Relaxed surfaces of ScAgMg2 (Fm-3m)

Miller indices refer to the conventional cell with roughly a = 6.9 Å. A slab's termination, or an adsorbate's site, needn't be the most stable one. Unless it was free, the lattice is the bulk crystal's, which may come from another functional.

A (110) slab with Ag2Mg14 beyond the crystal's formula (Ag8Mg26Sc6), relaxed in r2SCAN:
40
Lattice="6.8038 0 0 0 9.622 0 0 0 29.3329" pbc="T T F"
Mg 3.392 2.405 8.906
Mg 3.404 7.216 9.19
Mg 1.81 0.096 9.83
Mg 4.995 0.101 9.827
Mg 1.81 4.715 9.83
Mg 4.995 4.71 9.827
Mg 6.802 7.216 9.764
Ag 0.005 2.405 10.158
Mg 1.901 2.405 12.08
Mg 4.903 2.405 12.076
Mg 1.847 7.216 12.079
Mg 4.957 7.216 12.079
Sc -0.001 0.021 12.227
Sc -0.001 4.79 12.227
Ag 3.402 4.828 12.455
Ag 3.402 9.605 12.455
Mg 1.638 0 14.666
Mg 5.166 0 14.667
Ag 0 2.405 14.666
Sc 3.402 2.405 14.666
Mg 1.638 4.811 14.666
Mg 5.166 4.811 14.667
Ag 0 7.216 14.666
Sc 3.402 7.216 14.666
Ag 3.401 4.828 16.878
Ag 3.401 9.605 16.878
Sc 0.001 0.021 17.106
Sc 0.001 4.79 17.106
Mg 1.901 2.405 17.257
Mg 4.903 2.405 17.253
Mg 1.847 7.216 17.254
Mg 4.957 7.216 17.254
Ag 6.799 2.405 19.175
Mg 1.808 0.101 19.506
Mg 4.994 0.096 19.503
Mg 1.808 4.71 19.506
Mg 4.994 4.715 19.503
Mg 0.001 7.216 19.569
Mg 3.399 7.216 20.143
Mg 3.411 2.405 20.427

A (110) slab with Mg6 beyond the crystal's formula (Ag8Mg22Sc8), relaxed in r2SCAN:
38
Lattice="6.8038 0 0 0 9.622 0 0 0 29.3329" pbc="T T F"
Mg 1.866 5.117 9.688
Mg 4.934 5.118 9.69
Mg 1.866 9.316 9.688
Mg 4.934 9.314 9.69
Sc 3.402 2.405 9.85
Mg 6.803 2.405 9.786
Ag 6.803 7.216 10.25
Sc 0.001 4.863 12.041
Sc 0.001 9.57 12.041
Mg 1.919 7.216 12.153
Mg 4.886 7.216 12.155
Mg 1.692 2.405 12.304
Mg 5.112 2.405 12.305
Ag 3.401 0.083 12.406
Ag 3.401 4.728 12.406
Ag 0 2.405 14.666
Sc 3.402 2.405 14.666
Mg 1.593 4.824 14.667
Mg 5.211 4.824 14.666
Ag 0 7.216 14.666
Sc 3.402 7.216 14.666
Mg 1.593 9.609 14.667
Mg 5.211 9.609 14.666
Ag 3.402 0.083 16.927
Ag 3.402 4.728 16.927
Mg 1.692 2.405 17.028
Mg 5.112 2.405 17.029
Mg 1.918 7.216 17.178
Mg 4.885 7.216 17.18
Sc -0.001 4.863 17.292
Sc -0.001 9.57 17.292
Ag 0.001 7.216 19.083
Mg 0.001 2.405 19.547
Sc 3.402 2.405 19.483
Mg 1.869 5.118 19.643
Mg 4.937 5.117 19.645
Mg 1.869 9.314 19.643
Mg 4.937 9.316 19.645

A (110) slab with Ag2Mg6 beyond the crystal's formula (Ag6Mg14Sc4), relaxed in r2SCAN:
24
Lattice="4.811 0 0 0 6.8038 0 0 0 26.9274" pbc="T T F"
Mg 0 0 6.697
Mg 2.405 1.679 7.425
Mg 2.405 5.125 7.425
Ag 0 3.402 7.656
Mg 0 1.531 9.573
Mg 0 5.273 9.573
Sc 2.405 3.402 9.922
Ag 2.405 0 10.069
Sc 0 0 12.077
Ag 0 3.402 12.143
Mg 2.405 1.731 12.379
Mg 2.405 5.073 12.379
Mg 0 1.671 14.548
Mg 0 5.133 14.548
Ag 2.405 0 14.785
Sc 2.405 3.402 14.85
Ag 0 3.402 16.858
Sc 0 0 17.005
Mg 2.405 1.871 17.354
Mg 2.405 4.933 17.354
Ag 2.405 0 19.272
Mg 0 1.723 19.503
Mg 0 5.081 19.503
Mg 2.405 3.402 20.231

A (110) slab with Ag4Mg10 beyond the crystal's formula (Ag10Mg22Sc6), relaxed in r2SCAN:
38
Lattice="6.8038 0 0 0 9.622 0 0 0 29.3329" pbc="T T F"
Mg 3.402 2.405 9.319
Mg 1.773 4.914 9.812
Mg 5.029 4.915 9.82
Mg 1.773 9.519 9.812
Mg 5.029 9.518 9.82
Ag 0.003 2.405 10.146
Ag 0.002 7.216 10.24
Mg 1.938 7.216 12.08
Mg 4.875 7.216 12.087
Mg 1.826 2.405 12.154
Mg 4.981 2.405 12.153
Sc 0.005 4.876 12.196
Sc 0.005 9.557 12.196
Ag 3.4 0.019 12.454
Ag 3.4 4.792 12.454
Mg 1.624 0.017 14.669
Mg 5.18 0.017 14.664
Ag 0 2.405 14.666
Sc 3.402 2.405 14.666
Mg 1.624 4.794 14.669
Mg 5.18 4.794 14.664
Ag 0 7.216 14.666
Sc 3.402 7.216 14.666
Ag 3.403 0.019 16.878
Ag 3.403 4.792 16.878
Sc 6.799 4.876 17.137
Sc 6.799 9.557 17.137
Mg 1.823 2.405 17.18
Mg 4.977 2.405 17.179
Mg 1.929 7.216 17.246
Mg 4.866 7.216 17.253
Ag 6.801 7.216 19.093
Ag 6.801 2.405 19.187
Mg 1.774 4.915 19.513
Mg 5.031 4.914 19.52
Mg 1.774 9.518 19.513
Mg 5.031 9.519 19.52
Mg 3.402 2.405 20.014

A (110) slab with Ag2Mg4 beyond the crystal's formula (Ag6Mg12Sc4), relaxed in r2SCAN:
22
Lattice="4.811 0 0 0 6.8038 0 0 0 26.9274" pbc="T T F"
Mg 2.405 1.618 7.481
Mg 2.405 5.186 7.481
Ag 0 3.402 7.849
Mg 0 1.504 9.748
Mg 0 5.3 9.748
Sc 2.405 3.402 9.763
Ag 2.405 0 9.99
Mg 2.405 1.732 12.218
Mg 2.405 5.072 12.218
Sc 0 0 12.318
Ag 0 3.402 12.308
Ag 2.405 0 14.619
Sc 2.405 3.402 14.609
Mg 0 1.67 14.709
Mg 0 5.134 14.709
Ag 0 3.402 16.937
Sc 0 0 17.164
Mg 2.405 1.898 17.179
Mg 2.405 4.906 17.179
Ag 2.405 0 19.078
Mg 0 1.784 19.446
Mg 0 5.02 19.446

A (110) slab with Ag4Mg4 beyond the crystal's formula (Ag8Mg12Sc4), relaxed in r2SCAN:
24
Lattice="4.811 0 0 0 6.8038 0 0 0 26.9274" pbc="T T F"
Ag 0 0 7.23
Mg 2.405 1.583 7.377
Mg 2.405 5.221 7.377
Ag 0 3.402 7.691
Mg 0 1.529 9.587
Mg 0 5.275 9.587
Sc 2.405 3.402 9.874
Ag 2.405 0 10.114
Sc 0 0 12.069
Ag 0 3.402 12.144
Mg 2.405 1.748 12.372
Mg 2.405 5.056 12.372
Mg 0 1.654 14.555
Mg 0 5.15 14.555
Ag 2.405 0 14.783
Sc 2.405 3.402 14.858
Ag 0 3.402 16.814
Sc 0 0 17.053
Mg 2.405 1.873 17.34
Mg 2.405 4.931 17.34
Ag 2.405 0 19.236
Mg 0 1.819 19.551
Mg 0 4.984 19.551
Ag 2.405 3.402 19.698
